Relaxed structures from a DFT study of atomic Rh adsorbed on Rh(111) precovered with 7.9 CO per nm²

They can include metastable forms and reference structures, such as a clean host or a free molecule. Learned potentials proposed many of the starting structures, and made any amorphous part.

A slab (C8O8Rh65), relaxed in rev-vdW-DF2 with the first 32 atoms held:
81
Lattice="10.7803 0 0 -5.3901 9.336 0 0 0 22.5" pbc="T T F"
Rh 0 1.556 6
Rh 2.695 1.556 6
Rh 5.39 1.556 6
Rh 8.085 1.556 6
Rh -1.347 3.89 6
Rh 1.347 3.89 6
Rh 4.043 3.89 6
Rh 6.738 3.89 6
Rh -2.695 6.224 6
Rh 0 6.224 6
Rh 2.695 6.224 6
Rh 5.39 6.224 6
Rh -4.043 8.558 6
Rh -1.348 8.558 6
Rh 1.348 8.558 6
Rh 4.043 8.558 6
Rh 1.347 0.778 8.2
Rh 4.043 0.778 8.2
Rh 6.738 0.778 8.2
Rh 9.433 0.778 8.2
Rh 0 3.112 8.2
Rh 2.695 3.112 8.2
Rh 5.39 3.112 8.2
Rh 8.085 3.112 8.2
Rh -1.347 5.446 8.2
Rh 1.347 5.446 8.2
Rh 4.043 5.446 8.2
Rh 6.738 5.446 8.2
Rh -2.695 7.78 8.2
Rh 0 7.78 8.2
Rh 2.695 7.78 8.2
Rh 5.39 7.78 8.2
Rh 2.69 0.017 10.334
Rh -1.341 7 10.344
Rh 6.731 7 10.346
Rh 5.394 0.007 10.382
Rh 10.768 0.006 10.381
Rh 1.338 2.334 10.367
Rh 4.053 2.334 10.369
Rh 6.744 2.328 10.371
Rh 9.429 2.331 10.372
Rh -2.7 4.675 10.37
Rh -0.012 4.663 10.377
Rh 2.69 4.674 10.366
Rh 5.395 4.664 10.378
Rh 1.351 7.003 10.363
Rh 4.041 7.006 10.366
Rh 2.69 9.334 10.407
Rh 0.017 6.273 12.544
Rh 2.692 1.55 12.585
Rh 8.081 1.498 12.602
Rh -0.024 1.618 12.579
Rh 5.4 1.617 12.586
Rh -2.698 6.235 12.579
Rh 2.691 6.197 12.583
Rh 5.363 6.273 12.551
Rh -4.064 8.582 12.598
Rh -1.333 8.582 12.603
Rh -1.36 3.901 12.699
Rh 1.338 3.895 12.667
Rh 4.044 3.897 12.667
Rh 6.741 3.898 12.692
Rh 1.33 8.539 12.821
Rh 4.055 8.542 12.826
C 2.691 0.123 13.944
C -2.7 4.796 13.986
C -0.177 7.679 14.016
C 5.563 7.676 14.018
C -0.019 3.119 14.097
C 5.409 3.118 14.095
C 2.695 4.693 14.06
C 8.084 0.001 14.176
Rh -2.697 7.241 15.121
O 2.693 4.822 15.233
O -2.701 5.152 15.174
O -0.57 7.416 15.16
O 5.957 7.419 15.162
O -2.698 9.325 15.172
O 8.08 0.2 15.34
O -0.003 2.991 15.268
O 5.388 2.996 15.267

A slab (C8O8Rh65), relaxed in rev-vdW-DF2 with the first 32 atoms held:
81
Lattice="10.7803 0 0 -5.3901 9.336 0 0 0 22.5" pbc="T T F"
Rh 0 1.556 6
Rh 2.695 1.556 6
Rh 5.39 1.556 6
Rh 8.085 1.556 6
Rh -1.347 3.89 6
Rh 1.347 3.89 6
Rh 4.043 3.89 6
Rh 6.738 3.89 6
Rh -2.695 6.224 6
Rh 0 6.224 6
Rh 2.695 6.224 6
Rh 5.39 6.224 6
Rh -4.043 8.558 6
Rh -1.348 8.558 6
Rh 1.348 8.558 6
Rh 4.043 8.558 6
Rh 1.347 0.778 8.2
Rh 4.043 0.778 8.2
Rh 6.738 0.778 8.2
Rh 9.433 0.778 8.2
Rh 0 3.112 8.2
Rh 2.695 3.112 8.2
Rh 5.39 3.112 8.2
Rh 8.085 3.112 8.2
Rh -1.347 5.446 8.2
Rh 1.347 5.446 8.2
Rh 4.043 5.446 8.2
Rh 6.738 5.446 8.2
Rh -2.695 7.78 8.2
Rh 0 7.78 8.2
Rh 2.695 7.78 8.2
Rh 5.39 7.78 8.2
Rh -0.005 0.017 10.329
Rh 2.695 -0.001 10.36
Rh 5.384 0.016 10.418
Rh 1.345 2.326 10.383
Rh 4.042 2.33 10.351
Rh 6.735 2.328 10.352
Rh 9.432 2.33 10.386
Rh -0.005 4.681 10.373
Rh 2.691 4.668 10.362
Rh 5.386 4.676 10.378
Rh 8.079 4.669 10.363
Rh -1.342 7.011 10.376
Rh 1.34 7.012 10.378
Rh 4.038 6.992 10.367
Rh 6.739 6.991 10.369
Rh 2.686 9.334 10.361
Rh -4.093 8.534 12.533
Rh 4.074 8.53 12.538
Rh 2.706 1.543 12.571
Rh 8.06 1.544 12.563
Rh 4.018 3.878 12.589
Rh 6.744 3.873 12.59
Rh -2.699 6.192 12.586
Rh 2.688 6.191 12.583
Rh -0.011 6.287 12.581
Rh -0.005 1.582 12.665
Rh 5.38 1.62 12.678
Rh -1.342 3.889 12.664
Rh 1.321 3.889 12.651
Rh 5.388 6.217 12.704
Rh 1.359 8.545 12.744
Rh -1.376 8.551 12.75
C 2.542 0.006 13.911
C 8.219 0.01 13.907
C -2.681 4.658 14.017
C 2.655 4.659 14.011
C -0.011 3.146 14.096
C -0.004 7.743 14.134
C 5.365 1.948 14.501
C 5.374 6.325 14.546
Rh 10.768 0.013 14.739
O 2.054 0.085 15.056
O 8.703 0.098 15.052
O 2.756 4.701 15.19
O 7.993 4.703 15.195
O -0.006 3.087 15.278
O -0.006 7.617 15.308
O 5.356 2.104 15.642
O 5.369 6.364 15.699

A slab (C8O8Rh65), relaxed in rev-vdW-DF2 with the first 32 atoms held:
81
Lattice="10.7803 0 0 -5.3901 9.336 0 0 0 22.5" pbc="T T F"
Rh 0 1.556 6
Rh 2.695 1.556 6
Rh 5.39 1.556 6
Rh 8.085 1.556 6
Rh -1.347 3.89 6
Rh 1.347 3.89 6
Rh 4.043 3.89 6
Rh 6.738 3.89 6
Rh -2.695 6.224 6
Rh 0 6.224 6
Rh 2.695 6.224 6
Rh 5.39 6.224 6
Rh -4.043 8.558 6
Rh -1.348 8.558 6
Rh 1.348 8.558 6
Rh 4.043 8.558 6
Rh 1.347 0.778 8.2
Rh 4.043 0.778 8.2
Rh 6.738 0.778 8.2
Rh 9.433 0.778 8.2
Rh 0 3.112 8.2
Rh 2.695 3.112 8.2
Rh 5.39 3.112 8.2
Rh 8.085 3.112 8.2
Rh -1.347 5.446 8.2
Rh 1.347 5.446 8.2
Rh 4.043 5.446 8.2
Rh 6.738 5.446 8.2
Rh -2.695 7.78 8.2
Rh 0 7.78 8.2
Rh 2.695 7.78 8.2
Rh 5.39 7.78 8.2
Rh 8.068 4.654 10.326
Rh 0.007 0.003 10.399
Rh 5.392 0.007 10.36
Rh 8.087 0 10.352
Rh -1.335 2.33 10.362
Rh 1.346 2.329 10.395
Rh 4.028 2.337 10.372
Rh 6.737 2.342 10.39
Rh 0.01 4.669 10.37
Rh 2.697 4.668 10.366
Rh 5.403 4.664 10.376
Rh -4.049 7.016 10.363
Rh -1.347 7.014 10.361
Rh 1.346 7.008 10.375
Rh 4.04 7.015 10.356
Rh -2.699 9.333 10.392
Rh -1.364 3.931 12.535
Rh -2.653 6.193 12.538
Rh 8.08 1.552 12.626
Rh 1.363 3.95 12.561
Rh 4.065 3.885 12.59
Rh 6.731 3.926 12.589
Rh 5.374 6.211 12.592
Rh -1.313 8.538 12.585
Rh 4.015 8.527 12.576
Rh 1.348 8.627 12.594
Rh 2.681 1.551 12.666
Rh 5.384 1.576 12.673
Rh 2.71 6.223 12.711
Rh 0.028 6.25 12.73
Rh -4.03 8.562 12.738
Rh -0.008 1.576 12.752
C -1.414 2.462 13.945
C 6.799 6.882 13.902
C 6.748 0.818 14.084
C 4.036 2.355 14.062
C 1.377 5.307 14.107
C 3.615 7.308 14.147
C 1.294 0.757 14.176
C -0.642 7.509 14.168
Rh 8.056 4.669 14.716
O 6.957 6.416 15.045
O 9.095 2.896 15.078
O 4.026 2.49 15.233
O 6.77 0.727 15.259
O 1.366 5.189 15.28
O 3.736 7.359 15.312
O -0.692 7.574 15.338
O 1.336 0.771 15.351

A slab (C8O8Rh65), relaxed in rev-vdW-DF2 with the first 32 atoms held:
81
Lattice="10.7803 0 0 -5.3901 9.336 0 0 0 22.5" pbc="T T F"
Rh 0 1.556 6
Rh 2.695 1.556 6
Rh 5.39 1.556 6
Rh 8.085 1.556 6
Rh -1.347 3.89 6
Rh 1.347 3.89 6
Rh 4.043 3.89 6
Rh 6.738 3.89 6
Rh -2.695 6.224 6
Rh 0 6.224 6
Rh 2.695 6.224 6
Rh 5.39 6.224 6
Rh -4.043 8.558 6
Rh -1.348 8.558 6
Rh 1.348 8.558 6
Rh 4.043 8.558 6
Rh 1.347 0.778 8.2
Rh 4.043 0.778 8.2
Rh 6.738 0.778 8.2
Rh 9.433 0.778 8.2
Rh 0 3.112 8.2
Rh 2.695 3.112 8.2
Rh 5.39 3.112 8.2
Rh 8.085 3.112 8.2
Rh -1.347 5.446 8.2
Rh 1.347 5.446 8.2
Rh 4.043 5.446 8.2
Rh 6.738 5.446 8.2
Rh -2.695 7.78 8.2
Rh 0 7.78 8.2
Rh 2.695 7.78 8.2
Rh 5.39 7.78 8.2
Rh 2.691 0.013 10.336
Rh 1.344 2.332 10.347
Rh -1.34 7.004 10.345
Rh 6.728 7.005 10.346
Rh 5.399 0.006 10.383
Rh 10.764 0.007 10.378
Rh 4.052 2.331 10.372
Rh 6.745 2.331 10.372
Rh 9.425 2.328 10.37
Rh -0.016 4.66 10.372
Rh 2.684 4.672 10.368
Rh 5.394 4.666 10.37
Rh 8.08 4.674 10.375
Rh 1.348 7.006 10.364
Rh 4.042 7.009 10.363
Rh 2.694 9.328 10.415
Rh 0.01 6.245 12.545
Rh 5.365 6.274 12.549
Rh 8.073 1.529 12.616
Rh -0.016 1.613 12.58
Rh 2.664 1.56 12.585
Rh 5.411 1.611 12.59
Rh 1.343 3.891 12.586
Rh 2.691 6.2 12.586
Rh -2.703 6.252 12.579
Rh -4.079 8.585 12.6
Rh -1.33 8.592 12.601
Rh -1.369 3.919 12.707
Rh 4.038 3.893 12.67
Rh 6.709 3.914 12.695
Rh 1.331 8.54 12.878
Rh 4.029 8.523 12.899
C 2.679 0.129 13.942
C -1.271 2.288 14.027
C 2.659 4.688 14.021
C -2.76 4.839 13.976
C -0.218 7.669 14.013
C 5.566 7.674 14.027
C 5.39 3.143 14.103
C 2.663 8.649 14.389
Rh -2.714 7.249 15.128
O 9.471 2.212 15.207
O 2.56 4.742 15.198
O -2.744 5.163 15.174
O -0.6 7.399 15.16
O 5.953 7.412 15.174
O -2.707 9.33 15.171
O 5.368 3.009 15.274
O 2.654 8.686 15.557
